Relaxed structures: NaAgMnTe2

In NaAgMnTe2, one Te atom in 12 (next to 1 Ag and 3 Mn) was replaced by S, As or Bi. All runs used one cell of 30 atoms, in which the atoms and the lattice relaxed.

NaAgMnTe2 (P3m1), spin-polarized, not the ground state, relaxed in r2SCAN:
{"group": "P3m1", "cell": {"a": 4.565, "c": 7.7}, "sites": [["Ag", "1b", "1/3", "2/3", 0.3618], ["Mn", "1c", "2/3", "1/3", 0.5891], ["Na", "1a", 0, 0, 0.0029], ["Te", "1b", "1/3", "2/3", 0.7327], ["Te", "1c", "2/3", "1/3", 0.2341]]}

NaAgMnTe2 (P3m1), spin-polarized, not the ground state, relaxed in PBEsol:
{"group": "P3m1", "cell": {"a": 4.47, "c": 7.642}, "sites": [["Ag", "1b", "1/3", "2/3", 0.3693], ["Mn", "1c", "2/3", "1/3", 0.5864], ["Na", "1a", 0, 0, 0.9967], ["Te", "1b", "1/3", "2/3", 0.7329], ["Te", "1c", "2/3", "1/3", 0.2354]]}

NaAgMnTe2 (P3m1), spin-polarized, not the ground state, relaxed in r2SCAN0:
{"group": "P3m1", "cell": {"a": 4.595, "c": 7.679}, "sites": [["Ag", "1b", "1/3", "2/3", 0.3542], ["Mn", "1c", "2/3", "1/3", 0.5926], ["Na", "1a", 0, 0, 0.0076], ["Te", "1b", "1/3", "2/3", 0.7328], ["Te", "1c", "2/3", "1/3", 0.2335]]}

S substituting for Te (next to 1 Ag and 3 Mn) in NaAgMnTe2 (P3m1), 1 in 12, spin-polarized, not the ground state, relaxed in r2SCAN:
{"group": "P31m", "cell": {"a": 7.842, "c": 15.324}, "sites": [["Ag", "1a", 0, 0, 0.1762], ["Ag", "1a", 0, 0, 0.6797], ["Ag", "2b", "1/3", "2/3", 0.1861], ["Ag", "2b", "1/3", "2/3", 0.6812], ["Mn", "3c", 0, 0.3081, 0.2995], ["Mn", "3c", 0, 0.3333, 0.7929], ["Na", "3c", 0, 0.6687, 0.0027], ["Na", "3c", 0, 0.6776, 0.4965], ["S", "1a", 0, 0, 0.3541], ["Te", "1a", 0, 0, 0.8662], ["Te", "2b", "1/3", "2/3", 0.3693], ["Te", "2b", "1/3", "2/3", 0.867], ["Te", "3c", 0, 0.3349, 0.6143], ["Te", "3c", 0, 0.3355, 0.1203]]}

S substituting for Te (next to 1 Ag and 3 Mn) in NaAgMnTe2 (P3m1), 1 in 12, spin-polarized, not the ground state, relaxed in PBEsol:
{"group": "P31m", "cell": {"a": 7.681, "c": 15.196}, "sites": [["Ag", "1a", 0, 0, 0.1829], ["Ag", "1a", 0, 0, 0.6811], ["Ag", "2b", "1/3", "2/3", 0.1901], ["Ag", "2b", "1/3", "2/3", 0.6853], ["Mn", "3c", 0, 0.3096, 0.2989], ["Mn", "3c", 0, 0.3336, 0.7913], ["Na", "3c", 0, 0.6697, 0.9995], ["Na", "3c", 0, 0.6862, 0.492], ["S", "1a", 0, 0, 0.3546], ["Te", "1a", 0, 0, 0.8649], ["Te", "2b", "1/3", "2/3", 0.3703], ["Te", "2b", "1/3", "2/3", 0.8674], ["Te", "3c", 0, 0.3357, 0.1213], ["Te", "3c", 0, 0.3372, 0.6145]]}

S substituting for Te (next to 1 Ag and 3 Mn) in NaAgMnTe2 (P3m1), 1 in 12, spin-polarized, not the ground state, relaxed in r2SCAN0:
{"group": "P31m", "cell": {"a": 7.894, "c": 15.297}, "sites": [["Ag", "1a", 0, 0, 0.1698], ["Ag", "1a", 0, 0, 0.6772], ["Ag", "2b", "1/3", "2/3", 0.1828], ["Ag", "2b", "1/3", "2/3", 0.6772], ["Mn", "3c", 0, 0.3077, 0.3009], ["Mn", "3c", 0, 0.3331, 0.7949], ["Na", "3c", 0, 0.6683, 0.0052], ["Na", "3c", 0, 0.6731, 0.4997], ["S", "1a", 0, 0, 0.3531], ["Te", "1a", 0, 0, 0.8668], ["Te", "2b", "1/3", "2/3", 0.369], ["Te", "2b", "1/3", "2/3", 0.8668], ["Te", "3c", 0, 0.3337, 0.6143], ["Te", "3c", 0, 0.3358, 0.1198]]}

S substituting for Te (next to 1 Ag and 3 Mn) in NaAgMnTe2 (P3m1), 1 in 12, spin-polarized, not the ground state, relaxed in HSE06:
{"group": "P31m", "cell": {"a": 7.901, "c": 15.384}, "sites": [["Ag", "1a", 0, 0, 0.1706], ["Ag", "1a", 0, 0, 0.678], ["Ag", "2b", "1/3", "2/3", 0.1837], ["Ag", "2b", "1/3", "2/3", 0.6781], ["Mn", "3c", 0, 0.3074, 0.3002], ["Mn", "3c", 0, 0.3332, 0.7943], ["Na", "3c", 0, 0.6687, 0.005], ["Na", "3c", 0, 0.6721, 0.4997], ["S", "1a", 0, 0, 0.3516], ["Te", "1a", 0, 0, 0.866], ["Te", "2b", "1/3", "2/3", 0.3684], ["Te", "2b", "1/3", "2/3", 0.866], ["Te", "3c", 0, 0.3337, 0.615], ["Te", "3c", 0, 0.3362, 0.1204]]}

As substituting for Te (next to 1 Ag and 3 Mn) in NaAgMnTe2 (P3m1), 1 in 12, spin-polarized, not the ground state, relaxed in r2SCAN:
{"group": "P31m", "cell": {"a": 7.833, "c": 15.372}, "sites": [["Ag", "1a", 0, 0, 0.1926], ["Ag", "1a", 0, 0, 0.678], ["Ag", "2b", "1/3", "2/3", 0.1822], ["Ag", "2b", "1/3", "2/3", 0.6808], ["As", "1a", 0, 0, 0.3643], ["Mn", "3c", 0, 0.3093, 0.3017], ["Mn", "3c", 0, 0.3333, 0.7932], ["Na", "3c", 0, 0.666, 0.0032], ["Na", "3c", 0, 0.6853, 0.4896], ["Te", "1a", 0, 0, 0.8653], ["Te", "2b", "1/3", "2/3", 0.3658], ["Te", "2b", "1/3", "2/3", 0.8667], ["Te", "3c", 0, 0.3301, 0.1205], ["Te", "3c", 0, 0.336, 0.6155]]}

As substituting for Te (next to 1 Ag and 3 Mn) in NaAgMnTe2 (P3m1), 1 in 12, spin-polarized, not the ground state, relaxed in PBEsol:
{"group": "P31m", "cell": {"a": 7.677, "c": 15.255}, "sites": [["Ag", "1a", 0, 0, 0.1926], ["Ag", "1a", 0, 0, 0.6816], ["Ag", "2b", "1/3", "2/3", 0.1861], ["Ag", "2b", "1/3", "2/3", 0.6851], ["As", "1a", 0, 0, 0.3623], ["Mn", "3c", 0, 0.3114, 0.2997], ["Mn", "3c", 0, 0.3335, 0.7918], ["Na", "3c", 0, 0.6666, 0.0009], ["Na", "3c", 0, 0.6877, 0.4877], ["Te", "1a", 0, 0, 0.8649], ["Te", "2b", "1/3", "2/3", 0.3662], ["Te", "2b", "1/3", "2/3", 0.8669], ["Te", "3c", 0, 0.3311, 0.1212], ["Te", "3c", 0, 0.3368, 0.6161]]}

Bi substituting for Te (next to 1 Ag and 3 Mn) in NaAgMnTe2 (P3m1), 1 in 12, spin-polarized, not the ground state, relaxed in r2SCAN:
{"group": "P31m", "cell": {"a": 7.877, "c": 15.519}, "sites": [["Ag", "1a", 0, 0, 0.3174], ["Ag", "1a", 0, 0, 0.806], ["Ag", "2b", "1/3", "2/3", 0.3183], ["Ag", "2b", "1/3", "2/3", 0.8231], ["Bi", "1a", 0, 0, 0.6243], ["Mn", "3c", 0, 0.6669, 0.2059], ["Mn", "3c", 0, 0.6724, 0.7063], ["Na", "3c", 0, 0.3362, 0.9997], ["Na", "3c", 0, 0.3394, 0.4989], ["Te", "1a", 0, 0, 0.1336], ["Te", "2b", "1/3", "2/3", 0.134], ["Te", "2b", "1/3", "2/3", 0.6387], ["Te", "3c", 0, 0.6675, 0.382], ["Te", "3c", 0, 0.6723, 0.8833]]}

Bi substituting for Te (next to 1 Ag and 3 Mn) in NaAgMnTe2 (P3m1), 1 in 12, spin-polarized, not the ground state, relaxed in PBEsol:
{"group": "P31m", "cell": {"a": 7.712, "c": 15.409}, "sites": [["Ag", "1a", 0, 0, 0.3125], ["Ag", "1a", 0, 0, 0.8059], ["Ag", "2b", "1/3", "2/3", 0.3146], ["Ag", "2b", "1/3", "2/3", 0.8191], ["Bi", "1a", 0, 0, 0.6252], ["Mn", "3c", 0, 0.6671, 0.2072], ["Mn", "3c", 0, 0.671, 0.708], ["Na", "3c", 0, 0.3369, 0.0026], ["Na", "3c", 0, 0.3408, 0.5012], ["Te", "1a", 0, 0, 0.1327], ["Te", "2b", "1/3", "2/3", 0.1341], ["Te", "2b", "1/3", "2/3", 0.6388], ["Te", "3c", 0, 0.6683, 0.3813], ["Te", "3c", 0, 0.6721, 0.8825]]}
